Relaxed crystal structures

BiAuS2 (C2/c), relaxed in r2SCAN+rVV10:
{"group": "C2/c", "cell": {"a": 8.874, "b": 8.147, "c": 6.897, "beta": 126.57}, "sites": [["Au", "4a", 0, 0, 0], ["Bi", "4e", 0, 0.393, 0.25], ["S", "8f", 0.2087, 0.3796, 0.7624]]}

AgBi2AuS4 (C2/c), relaxed in r2SCAN+rVV10:
{"group": "C2/c", "cell": {"a": 12.502, "b": 4.33, "c": 13.86, "beta": 98.03}, "sites": [["Ag", "4e", 0, 1.0952, 0.25], ["Au", "4b", 0, 0.5, 0], ["Bi", "8f", 0.2429, 0.9264, 0.6235], ["S", "8f", 0.1363, 0.3473, 0.7064], ["S", "8f", 0.1087, 0.1842, 0.4201]]}

AgBi2AuSe4 (C2/c), relaxed in r2SCAN+rVV10:
{"group": "C2/c", "cell": {"a": 13.109, "b": 4.441, "c": 14.294, "beta": 97.81}, "sites": [["Ag", "4e", 0, 0.0804, 0.25], ["Au", "4b", 0, 0.5, 0], ["Bi", "8f", 0.2464, 0.9448, 0.6238], ["Se", "8f", 0.1326, 0.3739, 0.7028], ["Se", "8f", 0.1057, 0.1531, 0.4222]]}

TlBiHg2S4 (P2/c), relaxed in r2SCAN+rVV10:
{"group": "P2/c", "cell": {"a": 7.652, "b": 4.2, "c": 12.931, "beta": 96.03}, "sites": [["Bi", "2e", 0, 0.1614, 0.25], ["Tl", "2f", 0.5, 0.6942, 0.25], ["Hg", "4g", 0.7642, 0.2521, 0.5025], ["S", "4g", 0.8701, 0.5817, 0.3692], ["S", "4g", 0.3206, 0.1624, 0.3876]]}

LiBi2AuSe4 (C2/c), relaxed in r2SCAN+rVV10:
{"group": "C2/c", "cell": {"a": 12.986, "b": 4.388, "c": 14.384, "beta": 98.14}, "sites": [["Li", "4e", 0, 0.0625, 0.25], ["Au", "4b", 0, 0.5, 0], ["Bi", "8f", 0.2476, 0.9372, 0.6236], ["Se", "8f", 0.1302, 0.3559, 0.7045], ["Se", "8f", 0.1064, 0.1526, 0.4214]]}

LiBi2AuSe4 (C2/c), relaxed in r2SCAN:
{"group": "C2/c", "cell": {"a": 13.174, "b": 4.495, "c": 14.371, "beta": 97.43}, "sites": [["Li", "4e", 0, 0.043, 0.25], ["Au", "4b", 0, 0.5, 0], ["Bi", "8f", 0.251, 0.9427, 0.6246], ["Se", "8f", 0.1332, 0.3518, 0.7037], ["Se", "8f", 0.1052, 0.1599, 0.4208]]}
